Relaxed point defects in TiTeSe3Na4 (P21)

Each is one defect in a periodic cell, named by the atoms that it adds and removes. Nearby atoms may have rearranged, and its site needn't be the most stable one. Unless it was free, the lattice is the bulk crystal's, which may come from another functional.

One Se vacancy (Na24Se17Te6Ti6, charge +2), loosely relaxed in r2SCAN+rVV10:
53
Lattice="-0.6112 -8.1121 7.1727 8.0751 -8.1121 -0.6527 7.4639 8.1121 6.5201" pbc="T T T"
Te 1.476 -1.843 0.393
Na 8.923 -7.288 1.435
Ti 2.404 -3.92 1.738
Na 5.362 -5.839 2.359
Se 8.498 -4.412 2.721
Se 4.365 -3.201 2.833
Se 6.783 -8.373 3.134
Se 6.854 -0.287 3.217
Se 0.765 -4.357 3.491
Na 9.446 -1.768 3.788
Se 3.16 -7.359 3.874
Se 3.198 0.857 3.909
Na 6.801 -11.03 4.485
Na 2.163 -1.789 4.483
Na 8.558 -6.688 4.77
Na 11.557 -4.555 4.777
Na 6.691 -3.264 4.839
Na 8.697 1.397 4.842
Ti 5.147 -8.065 4.935
Ti 5.198 0.097 4.948
Na 7.071 4.782 4.99
Na 3.418 -4.636 5.296
Na 0.768 -6.663 5.389
Se 12.831 -1.898 5.629
Se 4.646 -10.037 6.142
Se 4.653 -1.82 6.223
Te 6.109 2.113 6.403
Te 5.954 -6.051 6.456
Te 8.691 -10.053 6.739
Te 8.876 -1.937 6.834
Se 10.187 -5.876 6.919
Se 10.51 2.303 6.924
Na 11.221 -8.582 7.487
Se 2.101 -5.753 7.653
Na 14.443 -2.766 7.774
Na 11.52 -0.655 7.9
Ti 9.552 -11.99 8.239
Ti 9.764 -3.978 8.252
Na 6.305 -2.732 8.368
Na 8.325 1.005 8.366
Na 6.169 -10.618 8.461
Na 3.512 -8.64 8.479
Na 8.088 -7.126 8.478
Na 12.744 -6.001 8.552
Se 11.83 -3.382 9.262
Na 4.792 -5.808 9.475
Se 8.149 -4.413 10.023
Se 3.589 -3.134 9.952
Se 10.492 -7.576 10.328
Te 6.362 -0.347 10.399
Ti 12.137 -9.213 10.645
Na 9.523 -1.833 11.042
Na 10.847 -4.751 11.641

One Se vacancy (Na24Se17Te6Ti6, charge +3, atomic moments summing to 0.6 μB), loosely relaxed in r2SCAN+rVV10:
53
Lattice="-0.6112 -8.1121 7.1727 8.0751 -8.1121 -0.6527 7.4639 8.1121 6.5201" pbc="T T T"
Te 1.509 -1.875 0.34
Na 8.907 -7.28 1.443
Na 4.134 -0.494 1.415
Ti 2.436 -3.967 1.751
Na 5.411 -5.825 2.342
Se 8.493 -4.426 2.701
Se 4.363 -3.211 2.858
Se 6.756 -8.381 3.157
Se 6.848 -0.275 3.214
Se 0.752 -4.333 3.451
Na 9.444 -1.759 3.699
Se 3.148 -7.314 3.88
Se 3.192 0.859 3.934
Na 6.746 -11.039 4.508
Na 2.157 -1.79 4.501
Na 8.559 -6.688 4.772
Na 11.554 -4.558 4.771
Na 6.712 -3.26 4.826
Na 8.7 1.387 4.842
Ti 5.122 -8.026 4.946
Ti 5.204 0.108 4.955
Na 7.052 4.745 4.958
Na 3.439 -4.612 5.335
Na 0.731 -6.599 5.384
Se 12.837 -1.863 5.65
Se 4.529 -9.984 6.2
Se 4.677 -1.816 6.235
Te 5.965 -6.025 6.45
Te 6.117 2.115 6.419
Te 8.654 -10.072 6.722
Te 8.948 -1.949 6.787
Se 10.205 -5.89 6.919
Se 10.534 2.267 6.939
Na 11.198 -8.586 7.469
Se 2.115 -5.78 7.658
Na 14.387 -2.813 7.778
Na 11.557 -0.646 7.961
Ti 9.553 -12.013 8.232
Ti 9.78 -4.003 8.249
Na 6.318 -2.736 8.36
Na 8.323 0.984 8.351
Na 6.145 -10.62 8.463
Na 8.074 -7.128 8.456
Na 12.762 -6.014 8.572
Se 11.83 -3.4 9.288
Na 4.804 -5.792 9.471
Se 3.581 -3.12 9.949
Se 8.148 -4.428 9.996
Se 10.527 -7.563 10.304
Te 6.399 -0.373 10.416
Ti 12.155 -9.205 10.638
Na 9.506 -1.825 10.933
Na 10.841 -4.749 11.667

One Te vacancy (Na24Se18Te5Ti6, charge +2), relaxed in r2SCAN+rVV10:
53
Lattice="-0.6112 -8.1121 7.1727 8.0751 -8.1121 -0.6527 7.4639 8.1121 6.5201" pbc="T T T"
Na 8.723 -7.16 1.237
Ti 2.135 -3.891 1.645
Na 5.421 -5.852 2.166
Se 4.287 -3.145 2.634
Se 8.778 -4.448 2.796
Se 6.91 -8.444 3.176
Se 6.944 -0.39 3.211
Se 0.522 -4.406 3.356
Se 3.138 0.522 3.695
Se 3.234 -7.308 3.828
Na 10.146 -1.898 3.833
Ti 4.807 -1.113 3.993
Na 11.474 -4.776 4.454
Na 1.535 -1.797 4.46
Na 8.746 1.288 4.67
Na 6.748 -11.406 4.805
Na 8.71 -6.757 4.792
Ti 5.233 -8.06 4.886
Na 7.073 -3.385 4.921
Na 0.486 -6.738 5.347
Na 3.51 -4.631 5.298
Se 12.745 -1.991 5.448
Se 4.753 -1.956 6.149
Se 4.691 -9.974 6.165
Te 5.958 -14.226 6.368
Te 6.115 -6.057 6.386
Te 8.7 6.147 6.668
Te 8.898 -10.052 6.814
Se 10.493 -5.875 6.886
Te 8.932 -1.894 6.851
Se 10.124 2.328 6.904
Se 2.112 -5.873 7.481
Na 11.564 -8.829 7.839
Na 14.288 -2.545 7.783
Na 11.592 -0.602 7.781
Na 3.135 -8.57 8.014
Ti 9.781 -12.117 8.197
Ti 9.856 -3.98 8.207
Na 6.338 -2.85 8.333
Na 6.351 -10.696 8.411
Na 8.285 -7.216 8.374
Na 8.326 0.791 8.56
Na 12.799 -5.892 8.832
Na 4.718 -6.093 9.217
Se 11.825 -3.259 9.297
Se 3.781 -3.448 9.863
Se 8.211 -4.438 9.951
Se 6.157 -0.301 10.221
Se 10.595 -7.434 10.353
Na 9.652 -1.844 10.953
Ti 12.603 -8.133 11.388
Na 6.213 -2.964 11.594
Na 10.872 -4.717 11.743

One Te vacancy (Na24Se18Te5Ti6, charge +1, atomic moments summing to 0.9 μB), loosely relaxed in r2SCAN+rVV10:
53
Lattice="-0.6112 -8.1121 7.1727 8.0751 -8.1121 -0.6527 7.4639 8.1121 6.5201" pbc="T T T"
Na 8.754 -7.196 1.21
Ti 2.111 -3.977 1.661
Na 5.353 -5.812 2.13
Se 4.273 -3.09 2.658
Se 8.777 -4.44 2.784
Se 6.894 -8.422 3.151
Se 6.969 -0.36 3.214
Se 0.437 -4.445 3.402
Se 3.129 0.546 3.711
Na 10.13 -1.888 3.828
Se 3.231 -7.307 3.854
Ti 4.812 -1.097 3.994
Na 11.459 -4.807 4.429
Na 1.548 -1.826 4.408
Na 8.761 1.296 4.677
Na 6.752 -11.413 4.807
Na 8.726 -6.768 4.771
Ti 5.24 -8.052 4.881
Na 7.043 -3.379 4.904
Na 3.521 -4.589 5.281
Na 0.5 -6.78 5.374
Se 12.708 -1.99 5.443
Se 4.72 -9.964 6.165
Se 4.748 -1.981 6.166
Te 5.971 -14.232 6.351
Te 6.134 -6.056 6.375
Te 8.695 6.21 6.64
Te 8.903 -10.041 6.804
Se 10.499 -5.868 6.888
Te 8.921 -1.91 6.85
Se 10.183 2.218 6.889
Se 2.137 -5.855 7.478
Na 11.587 -8.833 7.824
Na 14.316 -2.535 7.752
Na 11.577 -0.583 7.779
Na 3.117 -8.624 8.039
Ti 9.79 -12.105 8.191
Ti 9.852 -3.977 8.212
Na 6.328 -2.854 8.323
Na 6.343 -10.667 8.434
Na 8.282 -7.222 8.379
Na 8.333 0.807 8.574
Na 12.833 -5.867 8.853
Na 4.717 -6.1 9.206
Se 11.812 -3.245 9.308
Se 8.205 -4.436 9.947
Se 3.786 -3.45 9.875
Se 6.152 -0.313 10.214
Se 10.607 -7.43 10.332
Na 9.646 -1.835 11.011
Ti 12.604 -8.142 11.384
Na 6.236 -2.949 11.636
Na 10.86 -4.717 11.78

One Ti vacancy (Na24Se18Te6Ti5, charge -4), relaxed in r2SCAN+rVV10:
53
Lattice="-0.6112 -8.1121 7.1727 8.0751 -8.1121 -0.6527 7.4639 8.1121 6.5201" pbc="T T T"
Na 8.838 -7.309 1.145
Ti 2.385 -3.909 1.595
Na 5.596 -5.765 1.93
Se 8.436 -4.512 2.543
Se 4.41 -3.225 2.578
Se 6.642 -8.484 2.899
Se 7.392 -0.507 3.137
Se 0.83 -4.253 3.441
Se 2.81 0.561 3.704
Se 3.062 -7.337 3.762
Na 10.019 -1.729 3.765
Na 11.574 -5.171 4.342
Na 8.602 -6.896 4.497
Na 6.83 -11.173 4.57
Na 6.798 -2.974 4.576
Ti 5.105 -8.085 4.731
Na 2.394 -1.928 4.665
Na 8.503 1.501 4.736
Na 5.274 0.018 4.912
Na 0.589 -6.635 5.223
Na 3.573 -4.722 5.195
Se 12.777 -1.599 5.507
Te 6.129 -13.988 6.115
Se 4.606 -9.965 6.069
Te 6.092 -6.2 6.205
Se 4.672 -2.322 6.275
Te 6.157 2.519 6.463
Te 8.829 -10.018 6.726
Se 10.047 -5.709 6.734
Te 8.932 6.2 6.656
Te 8.775 -1.837 6.908
Se 10.386 2.242 6.852
Se 2.117 -5.809 7.414
Na 14.387 -2.914 7.505
Na 11.645 -9.093 7.772
Na 11.482 -0.591 7.823
Ti 9.624 -12.121 8.156
Ti 9.732 -3.89 8.181
Na 6.297 -10.547 8.339
Na 12.617 -5.944 8.297
Na 6.025 -3.538 8.27
Na 8.101 1.048 8.314
Na 8.19 -7.222 8.385
Na 3.616 -8.299 8.545
Se 11.821 -3.324 9.154
Se 8.209 -4.341 10.02
Se 10.752 -7.321 10.109
Se 3.456 -3.365 10.064
Se 6.327 -0.411 10.26
Na 9.398 -1.767 10.886
Ti 12.724 -7.943 11.255
Na 10.895 -4.683 11.632
Na 6.067 -3.129 11.81

One Ti vacancy (Na24Se18Te6Ti5, charge -3, atomic moments summing to 0.6 μB), relaxed in r2SCAN+rVV10:
53
Lattice="-0.6112 -8.1121 7.1727 8.0751 -8.1121 -0.6527 7.4639 8.1121 6.5201" pbc="T T T"
Na 8.834 -7.35 1.158
Ti 2.356 -3.966 1.573
Na 5.533 -5.855 1.981
Se 8.593 -4.572 2.633
Se 4.393 -3.282 2.553
Se 6.705 -8.505 2.948
Se 7.346 -0.558 3.043
Se 0.802 -4.315 3.434
Se 3.085 -7.345 3.748
Na 9.989 -1.73 3.727
Se 2.955 0.59 3.816
Na 11.605 -4.987 4.459
Na 6.723 -2.992 4.546
Na 2.165 -1.953 4.455
Na 6.774 -11.211 4.56
Na 8.621 -6.873 4.558
Ti 5.129 -8.041 4.745
Na 8.524 1.496 4.66
Na 5.483 0.147 4.97
Na 3.461 -4.687 5.182
Na 0.594 -6.667 5.293
Se 12.726 -1.639 5.475
Se 4.653 -9.897 6.11
Se 4.482 -2.137 6.123
Te 6.121 -13.996 6.183
Te 6.078 -6.052 6.15
Te 6.204 2.58 6.488
Te 8.833 -10.148 6.701
Te 8.962 6.204 6.681
Se 10.085 -5.768 6.778
Se 10.36 2.197 6.83
Te 8.713 -1.871 6.85
Se 2.223 -5.952 7.516
Na 14.383 -2.877 7.503
Na 11.549 -9.003 7.783
Na 11.44 -0.617 7.794
Ti 9.71 -12.186 8.166
Ti 9.695 -3.909 8.174
Na 5.993 -3.379 8.16
Na 6.335 -10.735 8.32
Na 8.12 -7.233 8.32
Na 12.661 -5.919 8.35
Na 8.082 1.015 8.322
Na 3.901 -8.336 8.657
Se 11.763 -3.288 9.17
Se 8.145 -4.328 9.978
Se 3.571 -3.371 9.982
Se 10.707 -7.292 10.148
Se 6.278 -0.365 10.264
Na 9.433 -1.78 10.888
Ti 12.684 -7.931 11.281
Na 10.888 -4.655 11.66
Na 6.101 -3.091 11.797

One interstitial Se atom (Na24Se19Te6Ti6, charge -2), loosely relaxed in r2SCAN+rVV10:
55
Lattice="-0.6112 -8.1121 7.1727 8.0751 -8.1121 -0.6527 7.4639 8.1121 6.5201" pbc="T T T"
Na 8.756 -7.312 1.193
Na 4.05 -0.592 1.297
Ti 2.358 -4.155 1.581
Na 5.643 -5.923 2.224
Se 4.344 -3.421 2.69
Se 8.504 -4.915 2.81
Se 6.689 -8.611 3.041
Se 6.493 -0.061 3.123
Se 0.624 -4.576 3.185
Se 3.127 -7.341 3.813
Se 2.96 0.595 3.92
Na 2.127 -2.035 3.992
Na 10.693 -1.696 4.222
Na 6.977 -2.891 4.364
Na 6.634 -11.322 4.454
Na 11.19 -4.914 4.484
Na 8.567 1.353 4.651
Ti 5.121 -8.104 4.825
Na 8.587 -7.284 4.822
Ti 5.027 0.171 4.965
Na 0.718 -6.456 5.425
Na 3.449 -4.515 5.525
Se 13.016 -1.543 5.717
Te 9.099 -10.703 5.961
Se 4.581 -10.006 6.114
Te 6.039 -6.086 6.228
Se 4.849 -1.795 6.244
Te 6.163 -13.933 6.312
Te 5.982 2.273 6.312
Te 8.88 -2.002 6.776
Se 10.335 2.059 6.785
Te 8.917 6.055 6.773
Se 10.11 -5.997 6.917
Na 14.384 -2.908 7.643
Na 10.996 -8.953 7.705
Se 2.19 -5.884 7.764
Na 11.495 -0.662 7.931
Na 6.339 -11.093 8.05
Ti 9.714 -4.063 8.205
Na 8.139 0.875 8.307
Ti 9.565 -11.942 8.445
Na 7.934 -7.145 8.439
Na 12.789 -6.083 8.464
Na 6.257 -2.586 8.522
Se 8.58 -9.768 9.146
Na 4.611 -5.816 9.219
Se 11.777 -3.425 9.155
Se 8.099 -4.392 9.995
Se 3.692 -3.336 10.098
Se 10.895 -7.251 10.341
Se 6.515 -0.317 10.432
Na 9.381 -1.749 10.996
Ti 12.88 -7.877 11.424
Na 10.913 -4.661 11.738
Na 6.07 -3.134 11.882

One interstitial Se atom (Na24Se19Te6Ti6, charge -1, atomic moments summing to 0.6 μB), relaxed in r2SCAN+rVV10:
55
Lattice="-0.6112 -8.1121 7.1727 8.0751 -8.1121 -0.6527 7.4639 8.1121 6.5201" pbc="T T T"
Na 8.768 -7.259 1.276
Na 4.117 -0.644 1.331
Ti 2.331 -4.063 1.632
Na 5.468 -5.969 2.19
Se 4.36 -3.393 2.73
Se 8.61 -4.685 2.845
Se 6.748 -8.551 3.092
Se 6.71 -0.201 3.212
Se 0.662 -4.478 3.308
Se 3.131 -7.386 3.835
Na 10.289 -1.782 3.89
Se 3.125 0.764 3.937
Na 2.323 -1.881 4.12
Na 6.544 -11.362 4.435
Na 11.441 -4.712 4.626
Na 6.791 -3.107 4.59
Na 8.607 -6.945 4.737
Na 8.617 1.421 4.734
Ti 5.149 -8.097 4.861
Ti 5.156 0.182 4.993
Na 0.612 -6.612 5.441
Na 3.433 -4.72 5.361
Se 12.754 -1.785 5.559
Te 9.085 -11.007 5.872
Se 4.648 -10.014 6.148
Se 4.769 -1.777 6.237
Te 6.05 -6.067 6.287
Te 6.076 -14.1 6.376
Te 6.075 2.258 6.386
Te 8.845 -1.954 6.758
Te 8.894 6.138 6.803
Se 10.155 -5.919 6.912
Se 10.328 2.134 6.878
Na 14.361 -2.82 7.627
Na 11.223 -8.892 7.748
Se 2.218 -6.004 7.718
Na 11.491 -0.657 7.862
Na 6.225 -11.191 8.189
Ti 9.713 -3.99 8.193
Ti 9.657 -12.073 8.316
Se 8.614 -9.716 8.382
Na 8.157 0.899 8.405
Na 8.02 -6.997 8.54
Na 12.743 -6.033 8.527
Na 6.258 -2.62 8.471
Se 11.764 -3.365 9.179
Na 4.661 -5.907 9.274
Se 8.114 -4.337 10.001
Se 3.698 -3.347 9.971
Se 10.705 -7.286 10.367
Se 6.317 -0.317 10.384
Na 9.485 -1.816 11.043
Ti 12.69 -8.003 11.424
Na 10.909 -4.688 11.761
Na 6.129 -3.117 11.866

One interstitial Te atom (Na24Se18Te7Ti6, charge -2), loosely relaxed in r2SCAN+rVV10:
55
Lattice="-0.6112 -8.1121 7.1727 8.0751 -8.1121 -0.6527 7.4639 8.1121 6.5201" pbc="T T T"
Na 8.757 -7.435 1.15
Na 4.081 -0.699 1.305
Ti 2.346 -4.256 1.584
Na 5.528 -6.024 2.185
Se 4.287 -3.494 2.736
Te 8.471 -4.965 2.95
Se 6.705 -8.724 3.047
Se 6.521 -0.144 3.114
Se 3.141 -7.452 3.806
Na 1.95 -2.091 3.825
Se 2.99 0.488 3.907
Na 10.705 -1.809 4.208
Na 6.9 -2.838 4.436
Na 6.669 -11.429 4.468
Na 11.273 -5.004 4.499
Na 8.603 1.25 4.65
Ti 5.129 -8.217 4.827
Na 8.636 -7.543 4.934
Ti 5.056 0.116 4.955
Na 0.768 -6.568 5.408
Na 3.501 -4.478 5.571
Se 13.028 -1.634 5.704
Te 9.162 -10.691 5.904
Se 4.583 -10.125 6.118
Te 6.206 -14.015 6.308
Te 6.034 -6.218 6.259
Se 4.892 -1.804 6.295
Te 6.022 2.209 6.289
Te 8.911 -2.088 6.792
Se 10.368 1.967 6.79
Te 8.925 5.969 6.794
Se 10.157 -6.071 6.924
Na 14.364 -3.017 7.628
Na 11.071 -8.956 7.721
Se 2.185 -5.913 7.751
Na 11.51 -0.778 7.933
Na 6.374 -11.118 8.053
Ti 9.755 -4.144 8.208
Na 8.165 0.751 8.293
Ti 9.67 -11.924 8.362
Na 7.973 -7.166 8.468
Na 12.879 -6.139 8.483
Na 6.305 -2.701 8.522
Se 8.648 -9.795 9.1
Na 4.616 -5.909 9.203
Se 11.809 -3.512 9.169
Se 8.052 3.404 9.684
Se 8.149 -4.478 10.005
Se 3.771 -3.384 10.057
Se 10.929 -7.328 10.345
Se 6.544 -0.41 10.426
Na 9.41 -1.862 10.994
Ti 12.913 -7.962 11.419
Na 10.955 -4.753 11.746
Na 6.123 -3.204 11.871

One interstitial Te atom (Na24Se18Te7Ti6, charge -1, atomic moments summing to 0.6 μB), relaxed in r2SCAN+rVV10:
55
Lattice="-0.6112 -8.1121 7.1727 8.0751 -8.1121 -0.6527 7.4639 8.1121 6.5201" pbc="T T T"
Na 8.772 -7.375 1.223
Na 4.13 -0.703 1.305
Ti 2.333 -4.175 1.621
Na 5.505 -6.027 2.211
Se 4.33 -3.466 2.748
Te 8.61 -4.767 2.98
Se 6.77 -8.66 3.09
Se 6.752 -0.31 3.208
Se 0.638 -4.597 3.271
Se 3.161 -7.455 3.838
Na 2.163 -1.935 3.885
Na 10.252 -1.881 3.876
Se 3.159 0.654 3.909
Na 6.566 -11.468 4.47
Na 11.467 -4.804 4.618
Na 6.739 -3.103 4.699
Na 8.645 1.315 4.749
Ti 5.168 -8.193 4.858
Na 8.692 -7.338 4.906
Ti 5.182 0.098 4.981
Na 3.482 -4.763 5.349
Na 0.626 -6.67 5.426
Se 12.75 -1.879 5.539
Te 9.176 -11.014 5.766
Se 4.649 -10.109 6.15
Te 6.082 -6.186 6.299
Se 4.792 -1.805 6.292
Te 6.089 -14.179 6.375
Te 6.101 2.179 6.364
Te 8.88 -2.02 6.8
Te 8.901 6.054 6.816
Se 10.197 -5.989 6.934
Se 10.363 2.032 6.875
Na 14.347 -2.917 7.611
Se 2.241 -6.068 7.689
Na 11.309 -8.908 7.809
Na 11.536 -0.731 7.868
Ti 9.759 -12.095 8.213
Ti 9.745 -4.065 8.214
Na 6.206 -11.125 8.266
Se 8.674 -9.77 8.298
Na 8.176 0.792 8.39
Na 12.799 -6.09 8.541
Na 6.308 -2.69 8.486
Na 8.062 -7.062 8.571
Se 11.796 -3.442 9.195
Na 4.694 -5.984 9.267
Se 3.765 -3.406 9.925
Se 8.148 -4.42 10.027
Se 10.718 -7.375 10.373
Se 6.336 -0.394 10.392
Na 9.499 -1.881 11.047
Ti 12.704 -8.086 11.427
Na 10.916 -4.774 11.754
Na 6.147 -3.201 11.87

One interstitial Ti atom (Na24Se18Te6Ti7, charge +4), loosely relaxed in r2SCAN+rVV10:
55
Lattice="-0.6112 -8.1121 7.1727 8.0751 -8.1121 -0.6527 7.4639 8.1121 6.5201" pbc="T T T"
Na 8.545 -7.339 1.064
Na 3.944 -0.85 1.302
Ti 2.339 -4.034 1.761
Na 5.376 -5.856 2.17
Se 8.751 -4.381 2.777
Se 4.272 -3.261 2.958
Se 6.88 -8.494 3.164
Se 7.072 -0.386 3.298
Se 0.614 -4.537 3.408
Se 3.184 -7.451 3.879
Se 3.357 0.619 3.958
Na 1.686 -1.817 4.098
Na 9.865 -1.839 4.051
Na 6.774 -11.364 4.624
Na 8.411 -6.554 4.566
Na 11.551 -4.662 4.63
Na 6.748 -3.276 4.767
Ti 5.21 -8.104 4.909
Na 8.713 1.44 4.885
Ti 5.439 0.093 4.968
Na 3.265 -4.791 5.246
Na 0.615 -6.881 5.29
Se 12.62 -1.951 5.449
Na 11.028 -7.723 6.081
Se 4.827 -10.011 6.263
Te 5.977 -6.014 6.354
Te 6.078 2.15 6.396
Se 9.901 -5.46 6.745
Se 4.935 -1.635 6.708
Te 8.823 6.106 6.846
Te 9.358 -10.113 6.88
Te 8.75 -1.759 6.98
Se 10.442 2.229 6.951
Se 2.104 -6.084 7.613
Na 14.316 -2.769 7.692
Na 11.545 -0.611 7.849
Ti 9.785 -12.312 8.241
Na 6.528 -3.535 8.223
Ti 9.79 -3.761 8.332
Na 8.175 -7.055 8.43
Na 8.263 0.931 8.436
Na 6.424 -10.665 8.465
Na 12.78 -5.87 8.608
Ti 3.984 -1.513 8.956
Na 4.753 -6.342 9.155
Se 11.884 -3.263 9.27
Se 10.799 -7.934 9.659
Se 3.924 -3.724 9.903
Se 6.108 -0.811 10.106
Se 8.367 -4.463 10.165
Na 9.687 -1.878 11.191
Ti 12.64 -8.283 11.267
Na 10.953 -4.558 11.837
Na 6.311 -3.321 11.954
Te 13.474 -6.184 12.518

One interstitial Ti atom (Na24Se18Te6Ti7, charge +3, atomic moments summing to 0.9 μB), relaxed in r2SCAN+rVV10:
55
Lattice="-0.6112 -8.1121 7.1727 8.0751 -8.1121 -0.6527 7.4639 8.1121 6.5201" pbc="T T T"
Na 8.566 -7.336 1.048
Na 3.936 -0.845 1.314
Ti 2.33 -4.043 1.761
Na 5.38 -5.858 2.125
Se 8.763 -4.35 2.771
Se 4.274 -3.282 2.939
Se 6.873 -8.493 3.141
Se 7.031 -0.388 3.28
Se 0.614 -4.532 3.425
Se 3.196 -7.441 3.876
Se 3.295 0.622 3.952
Na 9.912 -1.856 4.075
Na 1.741 -1.84 4.189
Na 8.452 -6.574 4.514
Na 11.565 -4.662 4.601
Na 6.796 -11.367 4.669
Na 6.804 -3.262 4.788
Ti 5.222 -8.092 4.905
Na 8.685 1.413 4.877
Ti 5.38 0.05 4.951
Na 0.608 -6.882 5.306
Na 3.31 -4.789 5.268
Se 12.658 -1.965 5.461
Na 11.091 -7.658 6.142
Se 4.82 -9.996 6.262
Te 6.013 -6.009 6.338
Te 6.04 2.104 6.419
Se 4.878 -1.72 6.601
Se 9.855 -5.424 6.689
Te 8.829 6.082 6.834
Te 9.28 -10.029 6.877
Te 8.801 -1.743 7.008
Se 10.406 2.215 6.953
Se 2.106 -6.053 7.593
Na 14.324 -2.789 7.696
Na 11.583 -0.644 7.862
Ti 9.819 -12.252 8.232
Ti 9.807 -3.78 8.327
Na 6.515 -3.392 8.299
Na 8.188 -7.055 8.426
Na 6.446 -10.646 8.46
Na 8.226 0.912 8.453
Na 12.929 -5.927 8.749
Ti 3.807 -1.54 8.875
Na 4.721 -6.323 9.124
Se 11.913 -3.32 9.273
Se 10.759 -7.889 9.727
Se 3.925 -3.74 9.917
Se 6.093 -0.789 10.097
Se 8.373 -4.472 10.162
Ti 12.642 -8.299 11.239
Na 9.675 -1.877 11.157
Na 10.946 -4.582 11.836
Na 6.279 -3.313 11.923
Te 13.463 -6.189 12.512

Se in place of one Na atom (Na23Se19Te6Ti6, charge +1), relaxed in r2SCAN+rVV10:
54
Lattice="-0.6112 -8.1121 7.1727 8.0751 -8.1121 -0.6527 7.4639 8.1121 6.5201" pbc="T T T"
Se 9.052 -6.595 0.563
Na 3.918 -0.719 1.294
Ti 2.36 -4.139 1.609
Na 5.417 -5.97 2.175
Se 4.34 -3.334 2.649
Se 8.75 -4.104 3.071
Se 6.794 -8.459 3.196
Se 6.85 -0.379 3.206
Se 0.676 -4.421 3.374
Se 3.118 -7.452 3.767
Se 3.164 0.811 3.762
Na 10.227 -1.773 3.955
Na 1.956 -1.731 4.378
Na 8.574 -6.582 4.525
Na 6.73 -11.239 4.557
Na 11.456 -4.718 4.664
Na 6.682 -3.082 4.738
Na 8.664 1.352 4.743
Ti 5.102 -8.092 4.885
Ti 5.135 0.066 4.873
Na 3.292 -4.548 5.03
Na 0.696 -6.773 5.201
Se 12.806 -1.927 5.531
Se 4.685 -10.001 6.176
Se 4.536 -1.82 6.156
Te 6.065 2.083 6.308
Te 6.258 -14.104 6.422
Te 5.734 -5.96 6.396
Te 8.982 5.833 6.506
Te 8.837 -10.42 6.755
Te 8.836 -2.069 6.849
Se 10.144 -6.086 6.896
Se 10.439 2.024 6.899
Se 2.56 -6.086 7.387
Na 14.542 -2.596 7.685
Na 11.329 -8.892 7.852
Na 11.501 -0.777 7.865
Ti 9.71 -4.155 8.207
Ti 9.641 -12.366 8.333
Na 7.948 -7.313 8.281
Na 6.18 -2.824 8.302
Na 8.166 0.805 8.3
Na 6.281 -10.768 8.448
Na 12.806 -6.009 8.492
Se 11.729 -3.451 9.25
Na 4.952 -5.95 9.519
Se 8.031 -4.582 9.905
Se 3.649 -3.439 9.863
Se 6.319 -0.477 10.328
Se 10.859 -7.289 10.483
Na 9.341 -1.862 10.694
Ti 12.811 -8.175 11.43
Na 6.12 -3.325 11.796
Na 10.667 -4.458 11.864

Se in place of one Na atom (Na23Se19Te6Ti6, charge +3), loosely relaxed in r2SCAN+rVV10:
54
Lattice="-0.6112 -8.1121 7.1727 8.0751 -8.1121 -0.6527 7.4639 8.1121 6.5201" pbc="T T T"
Na 8.715 -7.954 1.37
Na 4.168 -0.883 1.426
Ti 2.393 -4.107 1.686
Na 5.436 -5.966 2.196
Se 4.348 -3.39 2.84
Se 8.773 -4.25 2.939
Se 6.99 -0.406 3.241
Se 6.864 -8.348 3.398
Se 0.683 -4.425 3.397
Se 3.183 0.843 3.663
Se 3.155 -7.469 3.762
Na 9.929 -1.613 3.844
Na 2.223 -1.875 4.532
Na 6.834 -11.16 4.573
Na 6.669 -3.04 4.703
Na 8.722 1.542 4.713
Na 8.572 -6.527 4.788
Na 11.457 -4.623 4.763
Ti 5.304 0.215 4.822
Ti 5.094 -8.03 4.984
Na 3.112 -4.841 5.149
Se 12.756 -1.966 5.32
Se 4.717 -9.994 6.206
Se 4.688 -1.574 6.195
Te 6.132 2.216 6.292
Te 6.305 -14.083 6.395
Te 5.686 -5.844 6.501
Te 8.92 -2.107 6.725
Te 8.979 5.992 6.697
Te 8.959 -10.171 6.882
Se 10.511 2.124 6.891
Se 10.251 -6.042 6.959
Se 0.868 -6.034 7.372
Na 14.374 -3.088 7.439
Na 11.534 -0.742 7.733
Na 11.478 -8.625 7.835
Na 8.208 0.675 8.091
Ti 9.599 -12.268 8.245
Ti 9.885 -4.055 8.213
Na 6.369 -2.922 8.239
Na 6.315 -10.788 8.444
Na 7.93 -6.995 8.459
Na 12.92 -5.952 8.572
Se 3.782 -5.825 8.876
Se 11.938 -3.331 9.171
Se 3.841 -3.684 9.82
Se 8.291 -4.377 9.987
Se 6.131 -0.538 10.124
Se 10.802 -7.261 10.462
Na 9.631 -1.912 10.939
Ti 12.776 -8.155 11.328
Na 8.023 1.162 11.323
Na 10.942 -4.554 11.765
Na 6.304 -3.262 11.786

Se in place of one Na atom (Na23Se19Te6Ti6, charge -1), loosely relaxed in r2SCAN+rVV10:
54
Lattice="-0.6112 -8.1121 7.1727 8.0751 -8.1121 -0.6527 7.4639 8.1121 6.5201" pbc="T T T"
Na 8.771 -7.223 1.189
Ti 2.325 -3.896 1.657
Na 5.461 -5.803 1.982
Se 8.602 -4.496 2.676
Se 4.345 -3.211 2.705
Se 6.733 -8.453 3
Se 0.685 -4.322 3.408
Se 3.068 -7.383 3.741
Se 3.007 0.582 3.841
Na 10.293 -1.859 3.858
Se 7.562 -0.862 4.134
Na 11.435 -4.915 4.339
Na 2.159 -1.94 4.64
Na 6.796 -11.24 4.697
Na 8.599 -6.914 4.675
Na 8.629 1.671 4.691
Ti 5.102 -8.085 4.757
Na 6.726 -3.502 4.75
Ti 5.186 0.04 4.758
Na 3.429 -4.778 5.13
Na 0.507 -6.703 5.247
Se 12.754 -1.77 5.49
Se 4.612 -9.961 6.111
Te 6.066 -14.085 6.231
Te 5.992 -6.11 6.23
Se 4.693 -1.853 6.171
Te 5.954 2.106 6.278
Te 8.821 6.176 6.695
Te 8.786 -9.936 6.818
Se 10.176 -5.782 6.787
Te 8.755 -1.923 6.885
Se 10.289 2.296 6.889
Se 2.057 -5.782 7.42
Na 14.352 -2.702 7.662
Na 11.555 -8.879 7.849
Na 11.469 -0.608 7.777
Ti 9.651 -12.074 8.164
Ti 9.774 -3.942 8.189
Na 6.021 -3.396 8.212
Na 3.285 -8.425 8.286
Na 8.09 0.932 8.312
Na 8.229 -7.1 8.391
Na 6.237 -10.45 8.516
Na 12.719 -5.937 8.485
Se 11.829 -3.294 9.171
Se 5.727 -7.646 9.665
Se 3.589 -3.363 9.896
Se 8.191 -4.304 9.979
Se 6.181 -0.347 10.229
Se 10.625 -7.321 10.263
Na 9.478 -1.82 10.96
Ti 12.642 -7.998 11.32
Na 10.939 -4.65 11.69
Na 6.044 -3.148 11.728
